Relaxed structures: Pna21 MgSiN2(100) on P-3m1 ZrS2(0001)

3 cells of MgSiN2(100) on 8 of ZrS2(0001), with [010] along [1-100]; the film is strained by −1.2% and −1.4% in the plane and +0.9% along its normal. The learned potential PET-MAD placed the film on the substrate, for up to three pairs of terminations. DFT then relaxed up to 6 Å on each side of the interface, with the rest of the substrate held and the rest of the film rigid, and the same atoms of each slab alone.

The interface (42 Mg, 84 N, 64 S, 42 Si and 32 Zr atoms), relaxed in r2SCAN+rVV10:
264
Lattice="0 6.3703 0 -14.7115 0 0 0 0 53.76" pbc="T T F"
S -12.874 1.054 7.038
S -9.196 1.054 7.038
S -5.518 1.054 7.038
S -1.84 1.054 7.038
S -11.035 4.239 7.038
S -7.357 4.239 7.038
S -3.679 4.239 7.038
S -0.001 4.239 7.038
Zr -12.876 3.173 8.477
Zr -9.198 3.173 8.477
Zr -5.521 3.173 8.477
Zr -1.843 3.173 8.477
Zr -11.037 6.358 8.477
Zr -7.359 6.358 8.477
Zr -3.681 6.358 8.477
Zr -0.004 6.358 8.477
S -11.034 2.119 9.91
S -7.356 2.119 9.91
S -3.678 2.119 9.91
S 0 2.119 9.91
S -12.873 5.305 9.91
S -9.195 5.305 9.91
S -5.517 5.305 9.91
S -1.839 5.305 9.91
S -12.873 1.062 12.832
S -9.195 1.062 12.832
S -5.517 1.062 12.832
S -1.839 1.062 12.832
S -11.034 4.247 12.832
S -7.356 4.247 12.832
S -3.678 4.247 12.832
S 0 4.247 12.832
Zr -11.034 0 14.273
Zr -7.356 0 14.273
Zr -3.678 0 14.273
Zr 0 0 14.273
Zr -12.873 3.185 14.273
Zr -9.195 3.185 14.273
Zr -5.517 3.185 14.273
Zr -1.839 3.185 14.273
S -11.034 2.123 15.714
S -7.356 2.123 15.714
S -3.678 2.123 15.714
S 0 2.123 15.714
S -12.873 5.309 15.714
S -9.195 5.309 15.714
S -5.517 5.309 15.714
S -1.839 5.309 15.714
S -12.873 1.062 18.689
S -9.195 1.062 18.689
S -5.517 1.062 18.689
S -1.839 1.062 18.689
S -11.034 4.247 18.689
S -7.356 4.247 18.689
S -3.678 4.247 18.689
S 0 4.247 18.689
Zr -11.034 0 20.13
Zr -7.356 0 20.13
Zr -3.678 0 20.13
Zr 0 0 20.13
Zr -12.873 3.185 20.13
Zr -9.195 3.185 20.13
Zr -5.517 3.185 20.13
Zr -1.839 3.185 20.13
S -11.034 2.123 21.57
S -7.356 2.123 21.57
S -3.678 2.123 21.57
S 0 2.123 21.57
S -12.873 5.309 21.57
S -9.195 5.309 21.57
S -5.517 5.309 21.57
S -1.839 5.309 21.57
S -7.331 4.227 24.342
S -5.426 1.035 24.398
S -9.228 1.052 24.433
S -11.2 4.26 24.609
S -3.424 4.263 24.566
S -1.631 0.985 24.834
S -12.983 1.015 24.863
S -14.654 4.434 24.971
Zr -5.406 3.216 25.731
Zr -9.208 3.235 25.78
Zr -7.323 6.352 25.773
Zr -3.684 0.032 25.941
Zr -10.963 0.024 25.979
Zr -12.932 3.107 26.249
Zr -1.695 3.084 26.178
Zr -14.663 0.132 26.601
S -7.298 2.139 27.206
S -5.576 5.249 27.238
S -9.045 5.271 27.297
S -10.854 2.132 27.395
S -3.769 2.132 27.366
S -2.105 5.325 27.76
S -12.563 5.373 27.819
S -14.703 2.292 27.961
N -0.174 2.546 29.667
Mg -6.93 2.713 29.693
Mg -2.445 2.776 29.674
Mg -11.655 2.779 29.783
N -9.671 2.646 29.863
N -4.827 2.623 29.853
Si -1.933 5.919 30.042
N -0.27 6.095 30.007
Si -11.783 5.962 30.063
N -5.163 6.117 30.114
N -10.143 6.151 30.123
Si -6.772 5.969 30.312
N -2.727 0.949 30.512
N -12.584 1.048 30.458
N -7.63 0.972 30.592
Si -14.305 1.146 30.629
Si -9.368 1.219 30.673
Si -4.458 1.204 30.674
Mg -14.353 4.298 30.659
Mg -9.373 4.381 30.706
Mg -4.53 4.338 30.758
N -12.29 4.514 30.858
N -7.309 4.485 30.882
N -2.436 4.508 30.868
N -14.689 1.354 32.326
N -9.761 1.318 32.411
N -4.835 1.308 32.414
Mg -2.074 1.15 32.471
Mg -11.844 1.15 32.467
Mg -6.94 1.178 32.557
N -0.258 4.151 32.639
Si -11.793 4.338 32.571
Si -6.873 4.32 32.612
Si -1.974 4.329 32.569
N -10.081 4.161 32.675
N -5.165 4.152 32.715
N -12.526 2.92 33.208
N -7.631 2.933 33.237
N -2.707 2.926 33.217
Si -14.243 2.743 33.31
Si -9.354 2.738 33.321
Si -4.425 2.729 33.331
Mg -14.327 5.949 33.388
Mg -9.413 5.939 33.409
Mg -4.487 5.934 33.422
N -12.242 5.745 33.521
N -7.323 5.738 33.529
N -2.4 5.737 33.524
N -14.675 2.559 35.016
N -9.771 2.559 35.016
N -4.867 2.559 35.016
Mg -11.859 2.764 35.144
Mg -6.955 2.764 35.144
Mg -2.051 2.764 35.144
Si -11.792 5.927 35.227
Si -6.888 5.927 35.227
Si -1.984 5.927 35.227
N -10.077 6.114 35.336
N -5.173 6.114 35.336
N -0.27 6.114 35.336
N -12.529 0.973 35.868
N -7.625 0.973 35.868
N -2.722 0.973 35.868
Si -14.244 1.16 35.978
Si -9.34 1.16 35.978
Si -4.436 1.16 35.978
Mg -14.312 4.322 36.062
Mg -9.409 4.322 36.062
Mg -4.505 4.322 36.062
N -12.223 4.527 36.19
N -7.319 4.527 36.19
N -2.416 4.527 36.19
N -14.674 1.342 37.67
N -9.771 1.342 37.67
N -4.867 1.342 37.67
Mg -11.859 1.138 37.797
Mg -6.955 1.138 37.797
Mg -2.051 1.138 37.797
Si -11.791 4.345 37.882
Si -6.888 4.345 37.882
Si -1.984 4.345 37.882
N -10.078 4.157 37.991
N -5.174 4.157 37.991
N -0.27 4.157 37.991
N -12.528 2.928 38.523
N -7.624 2.928 38.523
N -2.72 2.928 38.523
Si -14.243 2.742 38.633
Si -9.339 2.742 38.633
Si -4.435 2.742 38.633
Mg -14.311 5.949 38.716
Mg -9.407 5.949 38.716
Mg -4.503 5.949 38.716
N -12.222 5.745 38.843
N -7.318 5.745 38.843
N -2.414 5.745 38.843
N -14.675 2.559 40.324
N -9.771 2.559 40.324
N -4.867 2.559 40.324
Mg -11.859 2.764 40.452
Mg -6.955 2.764 40.452
Mg -2.051 2.764 40.452
Si -11.792 5.927 40.536
Si -6.888 5.927 40.536
Si -1.984 5.927 40.536
N -10.077 6.114 40.645
N -5.173 6.114 40.645
N -0.27 6.114 40.645
N -12.529 0.973 41.176
N -7.625 0.973 41.176
N -2.722 0.973 41.176
Si -14.244 1.16 41.286
Si -9.34 1.16 41.286
Si -4.436 1.16 41.286
Mg -14.312 4.322 41.37
Mg -9.409 4.322 41.37
Mg -4.505 4.322 41.37
N -12.223 4.527 41.498
N -7.319 4.527 41.498
N -2.416 4.527 41.498
N -14.677 1.346 42.986
N -9.773 1.346 42.986
N -4.87 1.346 42.986
Mg -11.858 1.141 43.114
Mg -6.955 1.141 43.114
Mg -2.051 1.141 43.114
Si -11.803 4.356 43.195
Si -6.899 4.356 43.195
Si -1.996 4.356 43.195
N -10.084 4.149 43.282
N -5.18 4.149 43.282
N -0.277 4.149 43.282
N -12.523 2.929 43.832
N -7.619 2.929 43.832
N -2.715 2.929 43.832
Si -14.228 2.762 43.909
Si -9.324 2.762 43.909
Si -4.42 2.762 43.909
Mg -14.313 5.906 43.962
Mg -9.409 5.906 43.962
Mg -4.505 5.906 43.962
N -12.21 5.765 44.138
N -7.306 5.765 44.138
N -2.402 5.765 44.138
N -14.692 2.582 45.635
N -9.788 2.582 45.635
N -4.884 2.582 45.635
Mg -11.853 2.794 45.834
Mg -6.949 2.794 45.834
Mg -2.045 2.794 45.834
Si -11.833 5.84 45.912
Si -6.929 5.84 45.912
Si -2.025 5.84 45.912
N -10.083 6.084 45.961
N -5.18 6.084 45.961
N -0.276 6.084 45.961
Si -14.123 1.101 46.201
Si -9.219 1.101 46.201
Si -4.315 1.101 46.201
N -12.515 0.981 46.453
N -7.611 0.981 46.453
N -2.707 0.981 46.453
Mg -14.246 4.346 46.754
Mg -9.342 4.346 46.754
Mg -4.438 4.346 46.754
N -12.231 4.476 46.781
N -7.327 4.476 46.781
N -2.423 4.476 46.781

The strained slab of Pna21 MgSiN2(100) alone (42 Mg, 84 N and 42 Si atoms), relaxed in r2SCAN+rVV10:
168
Lattice="0 6.3703 0 -14.7115 0 0 0 0 30.24" pbc="T T F"
N -14.666 2.616 6.59
N -9.762 2.616 6.59
N -4.858 2.616 6.59
Mg -11.777 2.743 6.617
Mg -6.873 2.743 6.617
Mg -1.969 2.743 6.617
N -10.044 6.111 6.928
N -5.14 6.111 6.928
N -0.236 6.111 6.928
Si -11.652 5.987 7.17
Si -6.748 5.987 7.17
Si -1.845 5.987 7.17
N -12.517 1.006 7.412
N -7.613 1.006 7.412
N -2.709 1.006 7.412
Si -14.264 1.25 7.461
Si -9.36 1.25 7.461
Si -4.457 1.25 7.461
Mg -14.285 4.299 7.533
Mg -9.382 4.299 7.533
Mg -4.478 4.299 7.533
N -12.224 4.508 7.739
N -7.32 4.508 7.739
N -2.416 4.508 7.739
N -14.64 1.326 9.235
N -9.736 1.326 9.235
N -4.833 1.326 9.235
Mg -11.834 1.185 9.404
Mg -6.93 1.185 9.404
Mg -2.026 1.185 9.404
N -10.048 4.158 9.537
N -5.144 4.158 9.537
N -0.24 4.158 9.537
Si -11.755 4.328 9.463
Si -6.851 4.328 9.463
Si -1.948 4.328 9.463
N -12.509 2.938 10.095
N -7.606 2.938 10.095
N -2.702 2.938 10.095
Si -14.23 2.733 10.177
Si -9.327 2.733 10.177
Si -4.423 2.733 10.177
Mg -14.29 5.947 10.256
Mg -9.386 5.947 10.256
Mg -4.483 5.947 10.256
N -12.202 5.745 10.388
N -7.298 5.745 10.388
N -2.394 5.745 10.388
N -14.653 2.562 11.879
N -9.749 2.562 11.879
N -4.845 2.562 11.879
Mg -11.837 2.766 12.007
Mg -6.933 2.766 12.007
Mg -2.029 2.766 12.007
Si -11.771 5.929 12.091
Si -6.867 5.929 12.091
Si -1.963 5.929 12.091
N -10.056 6.116 12.2
N -5.152 6.116 12.2
N -0.248 6.116 12.2
N -12.508 0.975 12.731
N -7.604 0.975 12.731
N -2.7 0.975 12.731
Si -14.222 1.162 12.841
Si -9.318 1.162 12.841
Si -4.414 1.162 12.841
Mg -14.291 4.325 12.925
Mg -9.387 4.325 12.925
Mg -4.483 4.325 12.925
N -12.202 4.53 13.053
N -7.298 4.53 13.053
N -2.394 4.53 13.053
N -14.653 1.345 14.534
N -9.749 1.345 14.534
N -4.845 1.345 14.534
Mg -11.837 1.14 14.661
Mg -6.933 1.14 14.661
Mg -2.029 1.14 14.661
Si -11.77 4.347 14.745
Si -6.866 4.347 14.745
Si -1.962 4.347 14.745
N -10.056 4.16 14.854
N -5.152 4.16 14.854
N -0.248 4.16 14.854
N -12.506 2.931 15.386
N -7.602 2.931 15.386
N -2.699 2.931 15.386
Si -14.221 2.744 15.496
Si -9.317 2.744 15.496
Si -4.413 2.744 15.496
Mg -14.289 5.951 15.579
Mg -9.385 5.951 15.579
Mg -4.481 5.951 15.579
N -12.2 5.748 15.706
N -7.296 5.748 15.706
N -2.393 5.748 15.706
N -14.653 2.562 17.188
N -9.749 2.562 17.188
N -4.845 2.562 17.188
Mg -11.837 2.766 17.316
Mg -6.933 2.766 17.316
Mg -2.029 2.766 17.316
Si -11.771 5.929 17.399
Si -6.867 5.929 17.399
Si -1.963 5.929 17.399
N -10.056 6.116 17.508
N -5.152 6.116 17.508
N -0.248 6.116 17.508
N -12.508 0.975 18.04
N -7.604 0.975 18.04
N -2.7 0.975 18.04
Si -14.222 1.162 18.15
Si -9.318 1.162 18.15
Si -4.414 1.162 18.15
Mg -14.291 4.325 18.234
Mg -9.387 4.325 18.234
Mg -4.483 4.325 18.234
N -12.202 4.53 18.361
N -7.298 4.53 18.361
N -2.394 4.53 18.361
N -14.655 1.348 19.849
N -9.752 1.348 19.849
N -4.848 1.348 19.849
Mg -11.837 1.144 19.977
Mg -6.933 1.144 19.977
Mg -2.029 1.144 19.977
N -10.062 4.152 20.145
N -5.159 4.152 20.145
N -0.255 4.152 20.145
Si -11.781 4.359 20.059
Si -6.878 4.359 20.059
Si -1.974 4.359 20.059
N -12.501 2.932 20.695
N -7.597 2.932 20.695
N -2.693 2.932 20.695
Si -14.206 2.764 20.772
Si -9.302 2.764 20.772
Si -4.398 2.764 20.772
Mg -14.291 5.909 20.825
Mg -9.387 5.909 20.825
Mg -4.484 5.909 20.825
N -12.188 5.767 21.001
N -7.284 5.767 21.001
N -2.38 5.767 21.001
N -14.67 2.584 22.498
N -9.766 2.584 22.498
N -4.863 2.584 22.498
Mg -11.831 2.797 22.698
Mg -6.927 2.797 22.698
Mg -2.024 2.797 22.698
Si -11.811 5.843 22.775
Si -6.907 5.843 22.775
Si -2.003 5.843 22.775
N -10.062 6.087 22.824
N -5.158 6.087 22.824
N -0.254 6.087 22.824
Si -14.101 1.104 23.064
Si -9.197 1.104 23.064
Si -4.293 1.104 23.064
N -12.493 0.983 23.316
N -7.589 0.983 23.316
N -2.685 0.983 23.316
Mg -14.224 4.348 23.618
Mg -9.32 4.348 23.618
Mg -4.417 4.348 23.618
N -12.209 4.479 23.645
N -7.305 4.479 23.645
N -2.401 4.479 23.645
